Relaxed structures: amorphous Ta40Hf28Al16Zr16 oxide

A learned potential made each cell by melting and quenching, and DFT then relaxed it at 0 K.

A cell of the glass, with its volume free (Al5Hf9O68Ta13Zr5), relaxed in r2SCAN+rVV10:
100
Lattice="10.9772 0 0 0 10.9772 0 0 0 10.9772" pbc="T T T"
Al 5.032 7.416 0.005
Ta 7.16 4.731 0.082
O 7.679 9.981 0.114
Zr 1.774 6.48 0.299
O 6.905 2.89 0.545
O 3.399 4.926 0.974
O 10.938 5.745 1.048
O 4.761 8.852 1.035
O 5.926 6.361 1.06
O 8.333 7.688 1.107
O 5.513 0.4 1.41
O 1.353 2.973 1.508
O 9.582 3.441 1.456
O 0.017 10.781 1.605
Zr 9.094 9.793 1.674
O 7.797 5.15 1.822
Hf 1.257 9.231 1.819
Hf 10.658 1.8 2.087
O 8.689 0.873 2.197
O 1.695 7.208 2.181
Zr 6.842 1.771 2.263
Ta 3.1 3.371 2.255
Al 10.865 6.688 2.632
O 10.504 8.436 2.598
O 5.07 3.348 2.703
Hf 7.158 7.029 2.666
O 2.773 10.044 2.73
Zr 4.835 9.963 2.855
O 3.238 1.584 2.965
Al 8.941 4.206 2.953
O 7.869 9.089 3.109
O 9.225 6.038 3.511
O 7.509 3.264 3.612
O 2.469 4.372 3.619
O 5.561 8.198 3.607
O 6.369 0.232 3.74
O 10.28 3.257 3.74
O 0.643 1.131 3.813
Al 5.976 4.087 4.027
O 6.357 5.79 4.132
Ta 2.456 0.532 4.385
O 0.417 6.444 4.378
O 4.058 10.416 4.822
Zr 7.506 10.025 4.955
Ta 1.992 5.626 5.139
O 3.787 6.232 5.077
O 7.931 7.652 5.249
O 1.413 10.056 5.322
Hf 0.283 2.53 5.362
O 9.436 10.339 5.431
Ta 9.553 6.787 5.466
Hf 5.512 7.198 5.49
O 5.251 3.754 5.612
O 2.339 1.81 5.653
O 1.24 4.148 5.963
O 6.103 9.167 6.122
O 9.519 3.107 6.311
O 10.471 8.151 6.28
O 7.103 0.708 6.361
Al 4.485 9.795 6.409
Ta 10.965 10.07 6.493
O 1.692 6.538 6.743
O 0.043 1.034 6.774
O 9.261 5.652 6.924
O 4 8.161 6.876
O 6.011 6.042 7.071
Ta 5.327 4.342 7.351
O 3.941 0.027 7.452
O 7.157 3.646 7.757
Ta 6.924 1.576 7.923
Ta 9.127 3.958 7.87
O 1.472 9.024 8.01
O 5.041 2.411 8.079
O 3.598 4.829 8.124
Hf 2.65 7.403 8.129
O 8.728 1.849 8.526
O 10.45 10.327 8.505
O 10.794 3.461 8.687
O 1.797 1.357 8.812
O 9.322 7.939 8.773
Ta 3.606 1.117 8.906
Hf 10.76 1.351 8.881
O 6.271 0.345 9.122
O 0.893 6.86 9.332
Ta 0.049 8.591 9.381
O 5.525 4.673 9.911
O 6.086 8.38 9.873
O 8.828 4.27 9.991
O 7.607 6.331 9.976
Ta 3.605 4.372 10.061
O 3.595 6.809 10.067
O 1.654 4.624 10.204
Ta 8.071 8.101 10.239
O 3.781 10.764 10.161
O 3.703 2.577 10.4
Hf 5.672 10.268 10.735
O 10.691 1.852 10.813
Hf 10.731 3.918 10.839
O 1.504 8.631 10.91
O 9.957 9.005 10.889

A cell of the glass, with its volume free (Al5Hf9O68Ta13Zr5), relaxed in r2SCAN+rVV10:
100
Lattice="10.8547 0 0 0 10.8547 0 0 0 10.8547" pbc="T T T"
O 10.792 2.103 0.022
O 5.073 3.077 0.012
O 0.167 5.226 0.039
Hf 1.886 6.282 0.643
O 8.684 6.351 0.657
Zr 1.494 0.891 0.862
O 3.606 0.876 0.908
O 7.514 3.55 0.86
O 2.171 3.051 0.95
Al 9.208 10.297 1.034
O 3.781 5.666 1.297
O 6.414 7.409 1.315
Hf 0.217 3.684 1.395
O 0.083 10.141 1.413
O 8.674 1.019 1.604
O 5.849 0.892 1.725
Zr 3.95 3.685 1.658
Hf 4.47 7.649 1.826
O 2.28 7.869 2.074
O 8.118 9.39 2.106
O 10.31 7.742 2.347
O 1.312 5.214 2.355
Hf 8.289 7.345 2.43
O 0.523 1.934 2.539
O 4.585 9.436 2.606
Ta 7.764 3.779 2.68
O 9.601 4.127 2.651
Ta 4.225 0.391 2.774
O 5.656 3.974 2.771
Ta 0.82 8.885 2.85
O 2.236 10.767 2.788
Hf 7.451 0.413 3.049
O 3.56 2.207 3.401
O 7.367 5.554 3.379
O 4.83 6.887 3.637
O 7.663 2.293 3.797
O 5.553 0.495 4.206
Ta 0.842 1.144 4.223
O 0.226 10.201 4.179
O 3.491 4.773 4.263
Ta 5.498 5.296 4.311
Zr 1.45 5.454 4.392
O 8.434 7.673 4.373
O 1.087 7.776 4.473
O 1.449 3.435 4.692
O 8.306 10.57 4.829
O 10.198 1.691 5.053
Ta 3.274 2.963 5.327
O 5.244 3.509 5.331
O 10.516 5.472 5.44
O 6.244 9.051 5.353
O 2.104 1.283 5.703
Ta 8.141 8.772 5.81
O 6.305 5.819 5.901
O 3.726 10.048 6.018
O 2.173 6.42 6.127
Ta 5.502 10.58 6.091
Hf 8.782 1.228 6.363
Ta 0.866 8.023 6.438
O 8.667 3.298 6.532
O 9.914 8.177 6.455
O 6.745 1.312 6.607
O 4.296 1.62 6.627
Al 5.738 2.718 6.807
O 3.066 3.924 6.974
Ta 9.924 4.604 6.986
O 1.213 9.77 6.952
O 7.363 7.837 7.335
O 8.341 10.21 7.308
Zr 2.768 0.142 7.501
O 0.687 4.284 7.827
Ta 2.412 5.495 7.895
Hf 6.128 6.194 7.856
O 4.196 6.304 7.859
O 5.604 9.881 7.907
O 9.891 1.34 8.02
O 6.061 3.898 8.057
O 9.141 5.849 8.147
O 0.895 6.978 8.112
O 3.133 9.189 8.545
Hf 7.435 9.425 8.89
O 3.966 0.966 9.131
O 8.646 3.494 9.389
O 6.013 7.768 9.402
Al 4.675 8.916 9.38
O 6.901 1.599 9.694
Hf 9.22 1.593 9.782
O 2.523 5.498 9.757
O 6.708 5.522 9.807
Zr 10.063 6.66 9.8
O 8.504 7.974 9.795
Ta 6.847 3.622 9.89
Al 2.078 8.968 9.971
O 1.573 10.639 10.067
O 8.776 10.476 10.174
O 5.768 10.062 10.358
Ta 5.167 1.01 10.522
O 0.842 7.807 10.518
Al 7.19 6.995 10.64
O 3.586 8.27 10.777

A cell of the glass, with its volume free (Al5Hf9O68Ta13Zr5), relaxed in r2SCAN+rVV10:
100
Lattice="10.6578 0 0 0 10.6578 0 0 0 10.6578" pbc="T T T"
O 10.437 6.124 0.142
Ta 0.374 1.898 0.17
Al 3.156 3.937 0.343
O 10.55 8.682 0.363
O 9.416 2.94 0.509
O 5.462 0.202 0.564
Zr 1.833 9.656 0.845
O 7.384 6.079 0.91
O 4.413 2.814 0.991
Hf 8.936 4.905 0.997
O 3.861 5.506 1.025
O 1.657 3.177 1.101
O 2.288 7.471 1.249
O 7.54 9.136 1.154
O 0.229 0.437 1.35
O 8.327 0.694 1.778
O 4.952 7.774 1.834
Al 6.612 0.046 1.861
Hf 9.466 9.628 1.86
O 2.774 0.045 2.12
Hf 6.946 7.503 2.132
Hf 0.504 6.852 2.26
O 7.636 3.838 2.425
O 10.368 4.982 2.418
O 9.153 7.561 2.479
Hf 5.419 3.396 2.602
O 6.308 1.625 2.729
O 0.746 9.014 2.693
Ta 3.767 6.715 2.848
Ta 8.437 2.183 2.974
O 10.278 2.417 3.012
O 5.378 5.435 3.103
O 2.11 5.739 3.09
O 6.17 9.612 3.228
Zr 1.335 3.533 3.275
O 3.497 3.33 3.465
O 3.145 8.516 3.655
O 9.107 9.732 3.828
Zr 1.883 10.326 3.917
O 7.311 7.261 4.212
O 1.858 1.715 4.423
O 0 7.015 4.386
Ta 4.89 9.131 4.467
O 3.894 0.153 4.619
O 5.636 3.264 4.709
O 4.714 7.13 4.652
Ta 9.02 8.039 4.669
O 8.221 1.8 4.759
O 0.784 4.397 4.976
Hf 3.783 2.144 5.14
Hf 5.877 5.429 5.124
O 7.602 4.536 5.679
O 1.427 9.472 5.695
Ta 0.288 5.79 6.06
O 9.061 6.558 6.094
O 5.65 9.484 6.106
Zr 7.064 2.556 6.182
O 1.726 7.025 6.267
O 9.129 9.299 6.269
O 4.399 4.723 6.377
O 5.35 1.464 6.52
O 6.467 6.428 6.817
O 2.95 2.621 6.986
O 9.887 4.381 7.177
Ta 2.059 8.576 7.261
O 0.688 0.855 7.438
O 1.689 4.928 7.445
O 4.003 7.998 7.35
O 3.098 10.387 7.376
Al 4.985 10.614 7.419
O 8.284 1.348 7.482
Ta 8.229 5.425 7.548
Ta 9.593 10.504 7.664
O 7.197 3.748 7.922
Ta 3.432 4.471 7.955
O 10.347 6.516 8.103
Ta 5.661 7.567 8.128
O 0.391 9.092 8.225
Ta 2.275 1.312 8.278
O 5.918 9.506 8.528
O 7.774 6.954 8.744
O 4.516 5.915 8.768
O 4.39 0.743 9.038
O 2.095 7.392 8.994
O 8.655 9.55 8.954
Hf 0.415 4.908 9.107
O 1.01 2.907 9.166
Hf 8.324 2.559 9.257
O 3.796 3.151 9.359
Zr 9.664 7.889 9.401
O 9.801 1.099 9.519
O 8.941 4.577 9.461
O 2.349 5.119 9.869
O 5.284 7.752 10.043
Al 4.982 9.683 10.049
O 1.838 0.685 10.065
O 6.717 2.299 10.192
Al 5.053 1.802 10.321
Ta 3.408 6.979 10.287
O 3.36 9.079 10.295

A cell of the glass, with its volume free (Al5Hf9O68Ta13Zr5), relaxed in r2SCAN+rVV10:
100
Lattice="10.9482 0 0 0 10.9482 0 0 0 10.9482" pbc="T T T"
O 6.482 3.871 0.149
Al 8.641 5.952 0.058
O 1.906 7.262 0.131
Al 9.388 8.576 0.09
Ta 10.285 0.509 0.258
O 6.934 6.486 0.356
O 1.749 4.37 0.568
O 8.653 10.062 0.734
O 3.561 1.089 0.775
O 6.05 0.341 1.023
O 9.738 7.125 1.027
O 4.41 5.474 1.203
O 8.805 1.518 1.389
Ta 6.178 5.229 1.709
O 5.261 8.181 1.653
O 2.345 9.668 1.717
O 8.422 5.066 1.787
O 1.707 2.357 1.927
Ta 7.483 0.082 2.093
O 0.128 0.365 2.075
Ta 2.279 0.521 2.211
Al 1.349 4.075 2.288
O 10.531 4.088 2.504
Zr 8.741 3.118 2.62
O 6.568 3.603 2.696
O 1.057 6.111 2.708
Hf 9.961 6.15 2.784
O 6.795 9.59 3.205
O 6.388 6.254 3.289
O 9.082 10.204 3.309
O 7.377 1.428 3.517
Ta 5.296 8.119 3.538
O 3.427 1.082 3.666
O 8.761 7.459 3.699
O 2.416 4.218 3.788
O 3.857 6.845 3.88
Hf 10.567 0.333 4.052
O 1.48 10.718 4.095
O 9.958 2.227 4.238
O 4.257 9.5 4.174
Al 6.55 2.821 4.296
Ta 2.15 6.26 4.256
O 9.853 5.31 4.828
Ta 8.122 9.313 4.78
O 7.986 3.749 4.87
Al 3.058 10.544 4.902
O 1.354 7.784 4.967
Hf 3.184 2.698 5.075
O 5.073 2.864 5.08
O 6.557 8.037 5.065
Zr 7.785 6.185 5.188
O 9.773 10.396 5.681
O 0.89 3.121 5.761
Ta 9.969 3.569 5.759
O 5.945 5.682 5.913
O 8.808 8 6.028
O 7.193 10.429 6.039
O 1.761 5.679 6.079
O 3.033 0.924 6.166
O 2.626 9.485 6.306
O 3.224 3.528 6.953
O 3.813 7.053 7.008
Zr 1.876 7.712 7.027
O 9.335 2.206 7.132
O 8.299 5.907 7.229
Ta 1.624 4.293 7.479
O 10.511 4.399 7.475
Hf 9.742 0.222 7.567
Ta 5.38 6.274 7.559
O 0.721 0.313 7.719
O 10.89 7.465 7.781
Hf 6.491 9.765 7.83
Ta 2.623 10.837 7.788
Ta 9.066 7.502 7.878
O 6.507 7.783 7.953
O 4.637 10.376 8.043
O 5.885 4.516 8.247
O 8.657 9.533 8.154
O 2.096 5.691 8.667
O 2.087 9.138 8.674
O 1.135 3.036 8.917
O 3.121 1.052 9.243
Hf 10.02 3.103 9.157
O 5.96 1.592 9.298
O 9.41 1.034 9.459
Ta 5.521 3.361 9.636
O 4.653 6.557 9.572
O 8.725 7.452 9.809
O 6.414 9.697 9.88
O 9.16 4.599 10.024
O 3.717 3.58 10.062
Hf 4.799 0.184 10.299
O 3.949 9.317 10.544
Zr 2.941 5.699 10.601
O 10.762 9.517 10.556
Hf 2.054 2.367 10.721
Zr 5.581 8.011 10.651
Hf 1.896 9.166 10.767
O 1.281 0.407 10.864
O 10.819 2.404 10.941

A cell of the glass, with its volume free (Al6Hf9O67Ta12Zr5), relaxed in r2SCAN+rVV10:
99
Lattice="10.8777 0 0 0 10.8777 0 0 0 10.8777" pbc="T T T"
Hf 6.543 2.928 0.03
O 2.774 3.345 0.072
O 2.126 6.327 0.257
O 9.098 9.436 0.356
Al 9.221 1.742 0.706
O 6.466 9.627 0.72
Zr 3.656 1.72 1.042
Zr 9.21 4.702 1.045
Ta 5.415 8 1.101
O 7.487 1.167 1.151
O 0.038 7.862 1.29
Al 1.88 7.989 1.326
Hf 1.991 4.617 1.36
O 5.055 3.065 1.589
O 7.204 4.257 1.573
O 3.613 8.33 1.656
O 10.247 0.635 1.784
O 5.932 6.52 1.942
O 4.583 0.166 1.976
O 9.679 2.92 1.986
O 0.194 4.978 2.111
Zr 10.243 9.609 2.22
O 1.933 2.513 2.273
O 1.583 9.632 2.331
O 8.919 6.186 2.448
Ta 6.669 10.778 2.414
O 3.533 5.03 2.627
Hf 5.623 4.674 2.805
O 1.653 6.892 2.923
Hf 0.202 1.975 3.098
O 5.599 9.043 3.092
Hf 3.4 9.803 3.22
O 8.233 9.982 3.163
Ta 10.552 6.548 3.284
O 10.028 8.387 3.847
O 6.305 0.947 3.909
Hf 3.137 6.277 4.233
O 5.387 3.377 4.285
O 0.284 0.26 4.354
O 3.572 0.655 4.402
O 5.123 6.256 4.351
O 3.462 8.247 4.428
O 10.525 2.847 4.734
Al 5.522 8.023 4.693
O 10.651 5.648 4.865
O 7.297 7.839 4.942
Al 8.572 9.114 4.896
Ta 4.942 1.753 5.052
O 8.073 5.257 5.28
O 2.593 5.084 5.731
Zr 9.556 4.051 5.926
O 8.003 10.518 5.859
O 1.846 2.142 5.993
O 5.191 8.929 6.127
Ta 0.696 0.654 6.169
O 8.146 2.616 6.33
O 9.345 8.182 6.283
Ta 8.18 6.763 6.428
O 5.794 0.91 6.586
O 4.217 2.9 6.56
O 1.569 10.061 6.831
Ta 2.35 3.719 6.995
O 9.884 0.873 7.115
Ta 7.758 0.997 7.123
O 0.357 3.662 7.47
O 9.376 5.537 7.485
Al 4.647 9.399 7.63
O 6.778 6.661 7.708
O 3.792 0.03 8.181
O 4.185 6.218 8.239
O 1.07 0.982 8.343
Hf 4.766 1.794 8.29
O 3.145 8.57 8.299
O 2.038 5.154 8.515
O 6.733 2.023 8.636
O 2.932 2.751 8.581
Al 10.149 0.395 8.836
O 0.716 7.112 8.793
O 5.999 9.429 8.782
O 8.359 0.033 8.896
Hf 10.841 5.216 8.86
O 8.697 8.206 8.953
Ta 2.031 10.147 8.98
O 0.1 9.751 9.108
Ta 5.785 6.292 9.245
Ta 2.669 6.903 9.293
Hf 1.328 2.349 9.849
O 5.947 4.558 9.831
Ta 7.554 9.343 9.842
O 10.357 1.423 10.23
Zr 10.324 8.037 10.17
O 4.914 1.69 10.337
O 9.664 6.062 10.352
O 4.406 7.239 10.407
O 1.931 8.693 10.415
O 2.325 0.597 10.504
O 0.342 4.013 10.496
O 6.797 7.459 10.487
O 8.508 3.148 10.602

A cell of the glass, with its volume free (Al5Hf9O68Ta13Zr5), relaxed in r2SCAN+rVV10:
100
Lattice="10.6376 0 0 0 10.6376 0 0 0 10.6376" pbc="T T T"
Ta 8.629 4.322 0.249
O 9.452 6.424 0.345
O 5.122 9.852 0.322
Zr 1.128 10 0.376
O 9.842 0.824 0.549
O 4.809 1.806 0.459
O 2.579 3.238 0.471
O 8.153 8.997 0.618
O 6.955 3.466 0.791
O 10.284 4.003 1.266
Ta 2.866 7.014 1.448
O 2.803 0.47 1.513
Zr 4.64 3.677 1.555
O 1.582 5.529 1.681
Ta 4.677 0.304 1.806
Al 1.545 3.684 1.806
O 4.156 5.784 2.088
O 7.805 1.478 2.2
Hf 10.266 5.985 2.207
O 8.352 5.057 2.313
O 0.782 7.783 2.281
O 3.653 8.488 2.329
O 0.584 10.327 2.329
O 6.497 7.173 2.451
O 0.89 2.233 2.587
Zr 7.464 8.9 2.561
Hf 9.729 1.205 2.655
O 5.297 2.003 2.753
O 3.097 3.662 2.978
O 6.02 10.141 2.995
O 5.922 4.353 3.091
O 9.009 7.423 3.161
O 9.021 9.962 3.31
Ta 7.047 2.614 3.52
Zr 2.012 0.843 3.602
Ta 7.326 6.031 3.691
Ta 10.602 8.866 3.655
O 3.902 0.035 3.765
O 9.157 2.65 3.949
Al 3.307 8.682 4.033
O 0.18 5.246 4.153
Zr 4.05 5.166 4.168
O 2.77 6.902 4.223
O 1.76 9.447 4.288
O 0.034 0.533 4.623
O 7.617 4.208 4.712
O 6.806 1.436 4.922
O 5.712 6.142 4.859
O 7.051 8.826 4.875
O 0.12 7.709 5.135
O 2.16 2.096 5.169
Hf 5.627 10.394 5.165
Hf 9.618 4.015 5.374
O 8.172 6.399 5.49
O 4.965 3.805 5.611
O 2.6 4.768 5.638
Ta 1.364 6.282 5.581
O 4.089 8.974 5.578
O 4.43 1.121 6.234
Ta 3.508 2.715 6.279
Ta 10.51 0.437 6.524
Hf 6.637 4.902 6.455
O 9.298 9.668 6.484
O 10.331 2.484 6.587
Hf 7.745 8.186 6.65
O 0.148 5.346 6.751
Al 2.896 9.259 6.829
O 2.063 7.628 6.915
O 1.547 10.405 6.932
O 8.408 3.994 7.041
O 6.15 9.682 7.109
O 6.526 6.61 7.501
O 2.891 2.881 8.031
O 3.88 6.068 8.005
O 6.025 3.958 8.14
Al 9.364 2.949 8.153
O 9.59 1.039 8.316
O 9.09 7.058 8.292
Al 10.345 5.817 8.407
O 3.749 9.026 8.402
O 7.828 9.153 8.726
O 4.835 0.942 8.837
Ta 2.75 7.279 8.88
Ta 5.72 9.815 9.041
O 1.179 6.372 9.103
O 9.941 4.324 9.217
Hf 5.442 5.811 9.224
O 8.244 2.794 9.566
O 1.703 0.618 9.655
Hf 3.119 1.92 9.747
Hf 6.228 2.556 9.654
O 6.137 7.794 9.739
O 7.046 0.543 9.759
O 10.257 9.252 9.784
Ta 8.938 10.619 9.79
Ta 8.128 7.522 9.924
O 7.391 5.656 10.064
O 4.863 4.118 10.208
O 3.837 6.613 10.42
O 2.178 8.309 10.632
